Relaxed structures from a DFT study of interstitial Si at the C core of the basal 90° Shockley partial in SiC (P63mc)

They can include metastable forms and reference structures, such as a clean host or a free molecule. Learned potentials proposed many of the starting structures, and made any amorphous part.

The defect in the perfect supercell (C448Si449), relaxed in r2SCAN:
897
Lattice="18.6574 -20.1532 -1.5388 18.6574 20.1532 1.5388 0 0 12.3107" pbc="T T T"
Si 17.769 -17.635 0.003
C 17.765 -15.738 -0.003
Si 15.989 -15.106 0.009
Si 21.327 -15.109 -0.002
C 15.992 -13.22 0.007
C 21.325 -13.223 0
Si 14.214 -12.59 0.008
Si 19.548 -12.592 0.004
Si 24.879 -12.597 -0.001
C 14.217 -10.697 0.004
C 19.548 -10.698 0.003
C 24.878 -10.702 0.001
Si 10.662 -10.076 0.002
Si 15.993 -10.073 0.004
Si 21.326 -10.076 0.002
Si 26.656 -10.079 0.002
C 10.666 -8.189 -0.001
C 15.995 -8.186 0.002
C 21.325 -8.188 0.003
C 26.655 -8.19 0.004
Si 7.116 -7.564 -0.005
Si 12.442 -7.556 0
Si 17.772 -7.556 0.003
Si 23.102 -7.558 0.004
Si 28.432 -7.559 0.005
C 7.124 -5.671 -0.009
C 12.445 -5.663 -0.001
C 17.773 -5.662 0.002
C 23.101 -5.664 0.005
C 28.43 -5.665 0.008
Si 5.349 -5.049 -0.012
Si 10.669 -5.04 -0.004
Si 15.996 -5.038 0.001
Si 21.325 -5.04 0.004
Si 26.654 -5.041 0.007
Si 31.987 -5.043 0.007
C 5.362 -3.161 -0.024
C 10.672 -3.152 -0.007
C 15.997 -3.151 0
C 21.324 -3.152 0.005
C 26.651 -3.152 0.01
C 31.978 -3.151 0.01
Si 3.59 -2.526 -0.028
Si 8.897 -2.522 -0.011
Si 14.221 -2.52 -0.002
Si 19.548 -2.52 0.003
Si 24.875 -2.521 0.007
Si 30.202 -2.522 0.011
C 8.898 -0.626 -0.013
C 14.22 -0.625 -0.003
C 19.546 -0.626 0.002
C 24.872 -0.626 0.008
C 30.193 -0.625 0.012
Si 15.996 -0.002 -0.001
Si 21.321 -0.003 0.004
Si 26.646 -0.002 0.011
Si 31.959 0.003 0.015
C 35.611 -0.613 0.084
C 1.178 -0.855 1.012
Si 20.435 -17.627 1.535
C 20.433 -15.734 1.534
Si 18.651 -15.11 1.545
C 13.323 -13.219 1.547
C 18.656 -13.222 1.542
C 23.989 -13.229 1.537
Si 16.879 -12.588 1.546
Si 22.214 -12.594 1.54
C 11.55 -10.698 1.542
C 16.882 -10.695 1.543
C 22.213 -10.7 1.541
Si 13.326 -10.073 1.542
Si 18.659 -10.073 1.542
Si 23.991 -10.078 1.541
C 8.002 -8.193 1.536
C 13.33 -8.186 1.54
C 18.66 -8.186 1.541
C 23.99 -8.19 1.542
C 29.32 -8.19 1.543
Si 9.778 -7.559 1.537
Si 15.107 -7.555 1.541
Si 20.437 -7.557 1.542
Si 25.767 -7.559 1.543
C 9.782 -5.665 1.535
C 15.109 -5.662 1.54
C 20.437 -5.663 1.543
C 25.766 -5.664 1.546
C 31.097 -5.664 1.547
Si 8.006 -5.043 1.531
Si 13.332 -5.039 1.538
Si 18.661 -5.039 1.541
Si 23.989 -5.04 1.544
Si 29.319 -5.041 1.547
C 8.011 -3.155 1.528
C 13.334 -3.151 1.536
C 18.66 -3.151 1.541
C 23.988 -3.152 1.546
Si 6.235 -2.526 1.521
Si 11.558 -2.52 1.533
Si 16.884 -2.52 1.539
Si 22.211 -2.521 1.544
Si 27.538 -2.521 1.549
C 6.239 -0.629 1.519
C 11.558 -0.626 1.532
C 16.883 -0.626 1.538
C 22.21 -0.626 1.543
C 27.532 -0.626 1.55
Si 2.729 -0.025 1.451
Si 8.01 -0.004 1.528
Si 13.333 -0.002 1.535
Si 18.659 -0.002 1.54
Si 23.985 -0.003 1.546
C 2.661 1.875 1.527
C 8.004 1.886 1.53
C 13.331 1.886 1.536
C 18.659 1.886 1.54
C 23.986 1.886 1.546
Si 4.449 2.512 1.528
Si 9.78 2.518 1.534
Si 15.107 2.517 1.538
Si 20.434 2.516 1.542
Si 25.761 2.518 1.549
C 4.444 4.41 1.533
C 9.777 4.413 1.536
C 15.106 4.411 1.538
C 20.435 4.41 1.541
C 25.764 4.412 1.547
Si 8 5.037 1.535
Si 13.329 5.035 1.538
Si 18.659 5.034 1.54
Si 23.987 5.035 1.544
Si 29.314 5.04 1.55
C 7.998 6.925 1.538
C 13.328 6.923 1.539
C 18.659 6.921 1.539
C 23.989 6.922 1.541
C 29.318 6.928 1.545
Si 11.552 7.555 1.539
Si 16.882 7.552 1.539
Si 22.212 7.551 1.539
Si 27.541 7.557 1.543
C 11.551 9.449 1.54
C 16.882 9.445 1.539
C 22.215 9.443 1.535
C 27.544 9.45 1.539
Si 13.328 10.072 1.54
Si 18.66 10.066 1.537
Si 23.992 10.067 1.535
C 13.327 11.96 1.542
C 18.661 11.952 1.533
C 23.998 11.952 1.53
Si 15.106 12.587 1.538
Si 20.444 12.575 1.531
C 15.105 14.479 1.538
C 20.45 14.462 1.526
Si 18.66 15.056 1.507
C 18.673 16.908 1.461
C 18.623 -18.143 1.595
C 15.097 -15.72 1.554
C 29.315 -3.151 1.551
Si 32.859 -2.535 1.555
C 32.811 -0.629 1.563
Si 29.305 -0.001 1.554
Si 34.511 0.07 1.616
C 29.312 1.889 1.553
C 34.63 1.919 1.561
Si 31.085 2.524 1.557
C 31.092 4.418 1.552
Si 16.922 17.593 1.597
C 3.55 -0.638 3.037
Si 19.647 17.486 2.952
Si 17.73 -17.563 3.127
C 17.748 -15.69 3.102
Si 15.975 -15.087 3.098
Si 21.323 -15.113 3.075
C 15.984 -13.207 3.087
C 21.323 -13.225 3.078
Si 14.209 -12.583 3.086
Si 19.547 -12.59 3.081
Si 24.879 -12.597 3.076
C 14.214 -10.693 3.082
C 19.548 -10.697 3.08
C 24.878 -10.702 3.079
Si 10.662 -10.075 3.08
Si 15.993 -10.072 3.082
Si 21.325 -10.075 3.08
Si 26.656 -10.079 3.079
C 10.666 -8.188 3.077
C 15.995 -8.185 3.08
C 21.325 -8.188 3.081
C 26.655 -8.19 3.082
Si 7.114 -7.562 3.075
Si 12.442 -7.556 3.078
Si 17.772 -7.555 3.08
Si 23.102 -7.558 3.081
Si 28.432 -7.559 3.083
C 7.12 -5.668 3.072
C 12.445 -5.662 3.077
C 17.773 -5.662 3.08
C 23.101 -5.664 3.083
C 28.431 -5.664 3.086
Si 5.344 -5.048 3.067
Si 10.668 -5.04 3.074
Si 15.996 -5.038 3.079
Si 21.325 -5.039 3.082
Si 26.654 -5.041 3.085
Si 31.985 -5.041 3.088
C 5.35 -3.158 3.064
C 10.671 -3.152 3.072
C 15.997 -3.15 3.078
C 21.324 -3.152 3.082
C 26.651 -3.152 3.087
C 31.974 -3.148 3.096
Si 3.569 -2.54 3.056
Si 8.895 -2.522 3.068
Si 14.221 -2.52 3.075
Si 19.548 -2.52 3.08
Si 24.875 -2.521 3.085
Si 30.198 -2.521 3.094
C 8.896 -0.627 3.067
C 14.221 -0.625 3.074
C 19.547 -0.626 3.08
C 24.872 -0.626 3.085
C 30.178 -0.624 3.099
Si 5.336 -0.01 3.053
Si 10.67 -0.002 3.071
Si 15.996 -0.002 3.077
Si 21.322 -0.003 3.082
Si 26.646 -0.002 3.089
Si 31.941 0.002 3.122
C 5.333 1.882 3.066
C 10.667 1.886 3.072
C 15.995 1.886 3.077
C 21.323 1.885 3.082
C 26.649 1.887 3.088
C 31.97 1.894 3.1
Si 7.112 2.515 3.068
Si 12.443 2.518 3.075
Si 17.771 2.517 3.079
Si 23.098 2.517 3.084
Si 28.423 2.519 3.092
Si 33.737 2.547 3.114
C 7.109 4.411 3.073
C 12.441 4.412 3.076
C 17.77 4.41 3.079
C 23.1 4.41 3.083
C 28.428 4.414 3.089
Si 5.333 5.035 3.073
Si 10.665 5.036 3.075
Si 15.994 5.035 3.078
Si 21.323 5.034 3.08
Si 26.651 5.037 3.086
Si 31.976 5.048 3.091
C 10.663 6.924 3.077
C 15.993 6.922 3.078
C 21.324 6.921 3.078
C 26.654 6.924 3.082
Si 8.887 7.556 3.077
Si 14.217 7.554 3.078
Si 19.547 7.551 3.078
Si 24.877 7.553 3.08
Si 30.204 7.562 3.084
C 14.216 9.448 3.079
C 19.549 9.443 3.076
C 24.88 9.447 3.077
C 8.886 9.451 3.079
Si 10.663 10.074 3.08
Si 15.994 10.07 3.078
Si 21.328 10.064 3.075
Si 26.655 10.073 3.078
C 21.333 11.948 3.071
C 15.993 11.956 3.079
Si 12.441 12.593 3.082
Si 17.772 12.584 3.075
Si 23.115 12.575 3.071
C 17.774 14.475 3.072
C 23.132 14.459 3.066
Si 15.988 15.095 3.083
Si 21.361 15.063 3.064
C 21.41 16.928 3.052
C 15.959 16.974 3.087
C 35.293 -0.59 3.22
Si 18.122 19.197 3.191
Si 37.063 0.211 3.408
C 18.643 -18.25 4.623
Si 20.428 -17.63 4.608
C 15.088 -15.717 4.639
C 20.429 -15.734 4.613
Si 18.654 -15.092 4.628
C 13.321 -13.217 4.626
C 18.659 -13.21 4.625
C 23.989 -13.228 4.615
Si 16.88 -12.583 4.625
Si 22.214 -12.594 4.616
C 11.55 -10.698 4.62
C 16.882 -10.692 4.622
C 22.213 -10.7 4.618
Si 13.326 -10.072 4.621
Si 18.66 -10.072 4.62
Si 23.991 -10.078 4.618
C 8.002 -8.191 4.615
C 13.33 -8.185 4.618
C 18.66 -8.186 4.619
C 23.99 -8.189 4.62
C 29.32 -8.19 4.621
Si 9.777 -7.558 4.616
Si 15.107 -7.555 4.619
Si 20.437 -7.556 4.619
Si 25.767 -7.559 4.621
C 9.781 -5.664 4.613
C 15.109 -5.662 4.617
C 20.437 -5.662 4.62
C 25.766 -5.664 4.623
C 31.095 -5.664 4.626
Si 8.005 -5.041 4.61
Si 13.332 -5.038 4.616
Si 18.661 -5.038 4.619
Si 23.99 -5.04 4.622
Si 29.318 -5.041 4.626
C 8.008 -3.153 4.607
C 13.334 -3.151 4.614
C 18.66 -3.151 4.619
C 23.988 -3.152 4.624
C 29.313 -3.151 4.632
Si 6.231 -2.525 4.601
Si 11.558 -2.52 4.611
Si 16.885 -2.52 4.617
Si 22.212 -2.521 4.621
Si 27.536 -2.521 4.629
Si 32.867 -2.519 4.637
C 0.87 -0.623 4.628
C 6.225 -0.629 4.594
C 11.559 -0.626 4.609
C 16.884 -0.626 4.616
C 22.21 -0.626 4.621
C 27.527 -0.626 4.631
Si 2.656 -0.003 4.575
Si 8.003 -0.004 4.602
Si 13.333 -0.002 4.612
Si 18.659 -0.002 4.618
Si 23.985 -0.003 4.624
Si 29.298 -0.001 4.641
C 2.66 1.886 4.604
C 8 1.885 4.607
C 13.331 1.886 4.613
C 18.659 1.886 4.618
C 23.986 1.886 4.624
C 29.308 1.889 4.635
Si 4.443 2.515 4.605
Si 9.777 2.517 4.61
Si 15.107 2.517 4.615
Si 20.435 2.516 4.62
Si 25.761 2.517 4.627
Si 31.081 2.525 4.641
C 4.441 4.411 4.611
C 9.775 4.412 4.613
C 15.106 4.411 4.616
C 20.435 4.41 4.619
C 25.764 4.412 4.625
C 31.09 4.42 4.631
Si 7.999 5.035 4.612
Si 13.329 5.035 4.615
Si 18.659 5.034 4.618
Si 23.987 5.035 4.622
Si 29.313 5.041 4.628
C 7.998 6.924 4.615
C 13.328 6.923 4.616
C 18.659 6.921 4.617
C 23.989 6.922 4.619
C 29.317 6.928 4.623
Si 11.552 7.555 4.616
Si 16.882 7.553 4.616
Si 22.212 7.551 4.618
Si 27.54 7.557 4.621
C 11.551 9.45 4.618
C 16.882 9.446 4.617
C 22.215 9.444 4.616
C 27.544 9.451 4.618
Si 13.328 10.073 4.618
Si 18.66 10.068 4.615
Si 23.992 10.068 4.617
C 13.327 11.96 4.62
C 18.662 11.953 4.614
C 23.997 11.954 4.615
Si 15.105 12.589 4.62
Si 20.444 12.578 4.61
C 15.102 14.481 4.624
C 20.455 14.465 4.603
Si 18.677 15.09 4.617
C 18.719 16.96 4.614
Si 16.907 17.624 4.582
C 32.779 -0.62 4.684
Si 34.519 0.038 4.729
C 34.611 1.928 4.662
C 7.115 -5.665 6.149
Si 5.337 -5.042 6.145
C 5.341 -3.153 6.141
C 10.671 -3.151 6.149
Si 3.563 -2.522 6.135
Si 8.895 -2.521 6.145
C 3.554 -0.626 6.116
C 8.895 -0.626 6.139
Si 5.336 -0.005 6.13
Si 10.67 -0.002 6.146
C 5.333 1.885 6.141
C 10.667 1.886 6.149
Si 7.112 2.517 6.146
Si 5.333 5.036 6.15
Si 23.105 12.59 6.15
C 17.767 14.477 6.149
C 23.108 14.486 6.146
Si 21.328 15.109 6.142
C 21.335 17.003 6.141
Si 19.55 17.617 6.133
Si 17.759 -17.616 6.161
C 17.762 -15.724 6.162
Si 15.986 -15.099 6.169
Si 21.325 -15.113 6.151
C 15.991 -13.215 6.164
C 21.325 -13.224 6.155
Si 14.213 -12.588 6.163
Si 19.55 -12.586 6.16
Si 24.879 -12.597 6.154
C 14.216 -10.695 6.16
C 19.549 -10.694 6.16
C 24.878 -10.702 6.156
Si 10.662 -10.075 6.158
Si 15.993 -10.071 6.16
Si 21.326 -10.074 6.158
Si 26.656 -10.079 6.157
C 10.666 -8.188 6.155
C 15.995 -8.185 6.158
C 21.326 -8.187 6.158
C 26.655 -8.19 6.159
Si 7.112 -7.56 6.152
Si 12.442 -7.556 6.156
Si 17.772 -7.555 6.158
Si 23.102 -7.558 6.159
Si 28.432 -7.559 6.16
C 12.445 -5.662 6.154
C 17.773 -5.662 6.158
C 23.102 -5.663 6.16
C 28.43 -5.664 6.165
Si 10.669 -5.039 6.152
Si 15.997 -5.038 6.156
Si 21.325 -5.039 6.159
Si 26.654 -5.041 6.164
Si 31.984 -5.041 6.166
C 15.997 -3.151 6.155
C 21.324 -3.151 6.16
C 26.651 -3.152 6.167
C 31.977 -3.153 6.174
Si 14.222 -2.519 6.152
Si 19.548 -2.52 6.158
Si 24.874 -2.521 6.164
Si 30.199 -2.521 6.174
C 14.222 -0.625 6.151
C 19.547 -0.626 6.157
C 24.871 -0.626 6.165
C 30.168 -0.625 6.191
C 35.509 -0.617 6.19
Si 15.997 -0.002 6.154
Si 21.322 -0.003 6.16
Si 26.645 -0.002 6.171
Si 31.929 0.003 6.207
Si 37.294 0.006 6.158
C 15.995 1.886 6.154
C 21.322 1.885 6.159
C 26.648 1.887 6.168
C 31.961 1.896 6.187
Si 12.443 2.518 6.152
Si 17.771 2.517 6.156
Si 23.098 2.517 6.162
Si 28.422 2.52 6.173
Si 33.731 2.546 6.193
C 7.11 4.412 6.15
C 12.441 4.412 6.153
C 17.771 4.41 6.156
C 23.1 4.411 6.16
C 28.427 4.415 6.168
Si 10.665 5.036 6.152
Si 15.994 5.035 6.155
Si 21.323 5.034 6.158
Si 26.65 5.037 6.164
Si 31.972 5.05 6.173
C 10.663 6.924 6.154
C 15.993 6.923 6.155
C 21.324 6.921 6.157
C 26.653 6.925 6.16
Si 8.887 7.556 6.154
Si 14.217 7.554 6.155
Si 19.547 7.552 6.155
Si 24.877 7.554 6.158
Si 30.203 7.563 6.162
C 14.216 9.448 6.157
C 19.549 9.445 6.154
C 24.88 9.447 6.156
C 8.886 9.45 6.157
Si 10.663 10.074 6.157
Si 15.994 10.07 6.156
Si 21.326 10.069 6.154
Si 26.655 10.074 6.156
C 15.993 11.956 6.157
C 21.329 11.955 6.152
Si 12.44 12.594 6.16
Si 17.77 12.587 6.152
Si 15.993 15.114 6.158
C 15.991 17 6.155
C 0.892 -0.626 7.644
C 18.657 -18.255 7.683
Si 20.441 -17.632 7.681
C 15.099 -15.729 7.708
C 20.436 -15.737 7.691
Si 18.66 -15.105 7.695
C 13.326 -13.221 7.703
C 18.66 -13.219 7.698
C 23.991 -13.227 7.692
Si 16.882 -12.587 7.701
Si 22.215 -12.594 7.693
C 11.552 -10.699 7.697
C 16.883 -10.695 7.699
C 22.214 -10.7 7.696
Si 13.328 -10.073 7.698
Si 18.66 -10.072 7.698
Si 23.991 -10.078 7.696
C 8.001 -8.191 7.691
C 13.331 -8.187 7.695
C 18.66 -8.186 7.697
C 23.99 -8.19 7.697
C 29.32 -8.19 7.699
Si 9.777 -7.558 7.693
Si 15.107 -7.555 7.696
Si 20.437 -7.556 7.697
Si 25.767 -7.559 7.699
C 9.781 -5.664 7.69
C 15.109 -5.662 7.695
C 20.437 -5.663 7.698
C 25.765 -5.665 7.701
C 31.095 -5.665 7.704
Si 8.004 -5.041 7.687
Si 13.333 -5.038 7.693
Si 18.661 -5.038 7.697
Si 23.989 -5.04 7.7
Si 29.318 -5.041 7.705
C 8.009 -3.152 7.683
C 13.335 -3.151 7.691
C 18.66 -3.151 7.696
C 23.987 -3.152 7.702
C 29.315 -3.152 7.712
Si 6.233 -2.523 7.677
Si 11.56 -2.52 7.687
Si 16.884 -2.52 7.694
Si 22.211 -2.521 7.699
Si 27.538 -2.521 7.708
Si 32.87 -2.523 7.711
C 6.236 -0.627 7.664
C 11.56 -0.626 7.684
C 16.884 -0.626 7.694
C 22.209 -0.627 7.699
C 27.528 -0.626 7.715
C 32.857 -0.622 7.726
Si 2.673 -0.003 7.657
Si 8.01 -0.003 7.676
Si 13.334 -0.002 7.689
Si 18.659 -0.002 7.696
Si 23.983 -0.003 7.702
Si 29.299 0 7.724
Si 34.63 0.004 7.729
C 2.667 1.887 7.679
C 8.004 1.886 7.683
C 13.332 1.887 7.691
C 18.659 1.886 7.696
C 23.985 1.886 7.702
C 29.307 1.89 7.716
C 34.638 1.899 7.717
Si 4.447 2.517 7.682
Si 9.78 2.518 7.687
Si 15.107 2.517 7.693
Si 20.434 2.516 7.698
Si 25.76 2.518 7.705
Si 31.08 2.526 7.721
C 4.443 4.413 7.688
C 9.777 4.413 7.69
C 15.106 4.411 7.694
C 20.435 4.41 7.697
C 25.763 4.412 7.703
C 31.087 4.42 7.712
Si 8 5.036 7.689
Si 13.33 5.036 7.693
Si 18.658 5.034 7.695
Si 23.986 5.035 7.699
Si 29.311 5.041 7.707
C 7.998 6.925 7.692
C 13.328 6.924 7.694
C 18.659 6.921 7.694
C 23.989 6.923 7.697
C 29.316 6.929 7.702
Si 11.552 7.556 7.693
Si 16.882 7.553 7.694
Si 22.212 7.553 7.695
Si 27.54 7.558 7.699
C 11.551 9.45 7.696
C 16.883 9.447 7.694
C 22.215 9.446 7.693
C 27.544 9.451 7.696
Si 13.329 10.073 7.696
Si 18.661 10.07 7.692
Si 23.991 10.072 7.693
C 13.327 11.962 7.698
C 18.661 11.957 7.69
C 23.993 11.961 7.69
Si 15.105 12.592 7.696
Si 20.437 12.591 7.687
C 15.103 14.486 7.699
C 20.437 14.488 7.682
Si 18.656 15.111 7.681
C 18.654 17.003 7.678
Si 16.871 17.63 7.692
Si 0.005 0.008 9.146
Si 17.773 -17.612 9.221
C 17.769 -15.727 9.235
Si 15.989 -15.104 9.242
Si 21.33 -15.11 9.227
C 15.993 -13.219 9.24
C 21.326 -13.224 9.232
Si 14.214 -12.59 9.24
Si 19.549 -12.591 9.236
Si 24.88 -12.597 9.232
C 14.217 -10.697 9.237
C 19.548 -10.698 9.237
C 24.878 -10.702 9.234
Si 10.663 -10.076 9.235
Si 15.994 -10.073 9.237
Si 21.326 -10.076 9.235
Si 26.656 -10.079 9.235
C 10.666 -8.189 9.232
C 15.995 -8.186 9.236
C 21.325 -8.188 9.236
C 26.655 -8.19 9.237
Si 7.113 -7.561 9.229
Si 12.442 -7.556 9.233
Si 17.772 -7.555 9.236
Si 23.102 -7.558 9.237
Si 28.432 -7.56 9.238
C 7.117 -5.666 9.225
C 12.446 -5.663 9.231
C 17.773 -5.662 9.235
C 23.101 -5.664 9.238
C 28.429 -5.665 9.242
Si 5.34 -5.043 9.222
Si 10.67 -5.04 9.229
Si 15.996 -5.038 9.234
Si 21.325 -5.039 9.237
Si 26.653 -5.041 9.241
Si 31.986 -5.04 9.242
C 5.347 -3.155 9.215
C 10.674 -3.152 9.225
C 15.997 -3.151 9.233
C 21.324 -3.152 9.238
C 26.649 -3.153 9.244
Si 3.571 -2.526 9.208
Si 8.899 -2.521 9.22
Si 14.221 -2.519 9.23
Si 19.548 -2.52 9.236
Si 24.873 -2.521 9.241
C 3.589 -0.629 9.179
C 8.904 -0.626 9.213
C 14.221 -0.625 9.229
C 19.546 -0.626 9.235
C 24.869 -0.627 9.243
Si 5.36 -0.004 9.202
Si 10.675 -0.002 9.222
Si 15.996 -0.002 9.232
Si 21.321 -0.003 9.238
Si 26.642 -0.002 9.248
C 5.342 1.886 9.217
C 10.669 1.887 9.226
C 15.995 1.886 9.232
C 21.322 1.885 9.237
C 26.646 1.887 9.246
Si 7.118 2.518 9.223
Si 12.444 2.518 9.229
Si 17.771 2.517 9.234
Si 23.097 2.517 9.24
Si 28.42 2.522 9.25
C 7.112 4.413 9.228
C 12.442 4.412 9.231
C 17.77 4.41 9.234
C 23.099 4.411 9.238
C 28.425 4.416 9.246
Si 5.336 5.037 9.227
Si 10.665 5.037 9.23
Si 15.994 5.035 9.233
Si 21.323 5.034 9.236
Si 26.649 5.038 9.242
Si 31.978 5.045 9.247
C 10.664 6.925 9.232
C 15.993 6.922 9.232
C 21.324 6.921 9.233
C 26.652 6.925 9.238
Si 8.887 7.556 9.232
Si 14.217 7.554 9.233
Si 19.548 7.552 9.232
Si 24.876 7.555 9.235
Si 30.205 7.561 9.24
C 14.217 9.449 9.234
C 19.55 9.444 9.23
C 24.88 9.449 9.232
C 8.886 9.451 9.234
Si 10.663 10.074 9.235
Si 15.995 10.071 9.233
Si 21.326 10.071 9.23
Si 26.655 10.075 9.233
C 15.994 11.959 9.233
C 21.327 11.96 9.226
Si 12.44 12.594 9.238
Si 17.771 12.589 9.227
Si 23.104 12.592 9.227
C 17.77 14.484 9.222
C 23.105 14.488 9.223
Si 15.993 15.112 9.235
Si 21.326 15.111 9.22
C 15.991 17.003 9.243
C 21.328 17.002 9.213
Si 19.546 17.628 9.208
C 31.986 -3.148 9.253
Si 30.208 -2.521 9.25
C 30.206 -0.624 9.259
C 35.544 -0.621 9.262
Si 31.985 0.001 9.266
C 31.979 1.892 9.258
Si 33.752 2.531 9.251
C 0.942 -0.638 10.583
C 6.262 -0.628 10.733
Si 2.727 -0.012 10.715
C 18.662 16.993 10.745
C 18.687 -18.246 10.754
Si 20.465 -17.617 10.759
C 15.098 -15.727 10.781
C 20.442 -15.73 10.767
Si 18.661 -15.108 10.774
C 13.325 -13.221 10.78
C 18.66 -13.222 10.776
C 23.99 -13.228 10.771
Si 16.882 -12.59 10.778
Si 22.215 -12.594 10.772
C 11.551 -10.699 10.775
C 16.883 -10.697 10.776
C 22.214 -10.7 10.774
Si 13.328 -10.074 10.775
Si 18.66 -10.074 10.775
Si 23.991 -10.078 10.774
C 8.003 -8.193 10.767
C 13.33 -8.187 10.773
C 18.66 -8.187 10.775
C 23.99 -8.19 10.775
C 29.32 -8.191 10.776
Si 9.778 -7.559 10.77
Si 15.107 -7.555 10.774
Si 20.437 -7.557 10.775
Si 25.767 -7.559 10.776
C 9.784 -5.665 10.767
C 15.109 -5.662 10.773
C 20.437 -5.663 10.776
C 25.765 -5.665 10.779
C 31.095 -5.665 10.779
Si 8.008 -5.043 10.763
Si 13.333 -5.039 10.771
Si 18.661 -5.039 10.774
Si 23.989 -5.041 10.778
Si 29.319 -5.042 10.78
C 8.016 -3.155 10.757
C 13.334 -3.151 10.769
C 18.66 -3.151 10.774
C 23.987 -3.152 10.779
C 29.314 -3.152 10.784
Si 6.243 -2.524 10.752
Si 11.559 -2.52 10.765
Si 16.884 -2.52 10.772
Si 22.211 -2.521 10.777
Si 27.538 -2.521 10.782
Si 32.889 -2.525 10.793
C 11.558 -0.625 10.764
C 16.883 -0.626 10.771
C 22.208 -0.627 10.777
C 27.533 -0.626 10.784
C 32.898 -0.62 10.814
Si 8.023 -0.002 10.75
Si 13.333 -0.002 10.768
Si 18.659 -0.002 10.774
Si 23.983 -0.003 10.78
Si 29.307 0 10.788
Si 34.67 0.029 10.799
C 2.68 1.884 10.754
C 8.008 1.888 10.761
C 13.331 1.887 10.769
C 18.659 1.886 10.774
C 23.985 1.886 10.78
C 29.311 1.89 10.788
C 34.654 1.907 10.794
Si 4.458 2.518 10.758
Si 9.782 2.519 10.765
Si 15.107 2.517 10.771
Si 20.434 2.516 10.775
Si 25.759 2.518 10.783
Si 31.085 2.525 10.79
C 4.447 4.413 10.765
C 9.778 4.413 10.768
C 15.106 4.411 10.771
C 20.435 4.41 10.774
C 25.762 4.412 10.78
C 31.091 4.418 10.785
Si 8.001 5.038 10.767
Si 13.33 5.035 10.77
Si 18.658 5.034 10.773
Si 23.986 5.035 10.777
Si 29.313 5.041 10.783
C 7.999 6.926 10.77
C 13.328 6.923 10.771
C 18.659 6.921 10.771
C 23.988 6.922 10.774
C 29.318 6.928 10.779
Si 11.552 7.556 10.771
Si 16.882 7.552 10.771
Si 22.212 7.553 10.772
Si 27.541 7.557 10.776
C 11.551 9.45 10.773
C 16.883 9.445 10.771
C 22.215 9.446 10.768
C 27.544 9.451 10.772
Si 13.329 10.073 10.773
Si 18.661 10.067 10.768
Si 23.991 10.072 10.769
C 13.328 11.961 10.775
C 18.662 11.952 10.763
C 23.994 11.96 10.766
Si 15.106 12.591 10.773
Si 20.438 12.588 10.765
C 15.104 14.487 10.775
C 20.439 14.484 10.761
Si 18.659 15.102 10.758
Si 16.886 17.625 10.785
Si 0.186 0.073 12.06
C 3.652 -0.627 12.241
Si 5.389 -0.002 12.27
Si 10.671 -0.002 12.303
C 5.347 1.89 12.297
C 10.668 1.887 12.305
C 15.995 1.886 12.31
C 21.322 1.885 12.315
C 26.648 1.887 12.321
C 31.977 1.893 12.328
Si 7.12 2.521 12.301
Si 12.444 2.518 12.307
Si 17.771 2.517 12.312
Si 23.097 2.517 12.317
Si 28.423 2.52 12.325
Si 33.747 2.541 12.322
C 7.114 4.415 12.306
C 12.442 4.412 12.309
C 17.77 4.41 12.311
C 23.099 4.411 12.316
C 28.427 4.414 12.322
Si 5.336 5.036 12.306
Si 10.665 5.036 12.308
Si 15.994 5.034 12.31
Si 21.323 5.034 12.313
Si 26.65 5.037 12.319
Si 31.977 5.046 12.322
C 10.664 6.925 12.31
C 15.993 6.922 12.31
C 21.324 6.921 12.311
C 26.654 6.924 12.315
Si 8.887 7.556 12.31
Si 14.216 7.553 12.31
Si 19.547 7.551 12.31
Si 24.877 7.554 12.312
Si 30.205 7.561 12.317
C 14.215 9.446 12.312
C 19.549 9.444 12.308
C 24.88 9.446 12.308
C 8.886 9.45 12.312
Si 10.663 10.074 12.313
Si 15.992 10.066 12.31
Si 21.327 10.067 12.306
Si 26.656 10.073 12.31
C 15.991 11.951 12.309
C 21.33 11.952 12.302
Si 12.44 12.593 12.315
Si 17.768 12.574 12.299
Si 23.106 12.588 12.304
C 17.765 14.456 12.287
C 23.111 14.483 12.3
Si 15.998 15.107 12.313
Si 21.333 15.105 12.3
C 16.007 17.002 12.33
C 21.344 16.998 12.289
Si 19.565 17.611 12.273
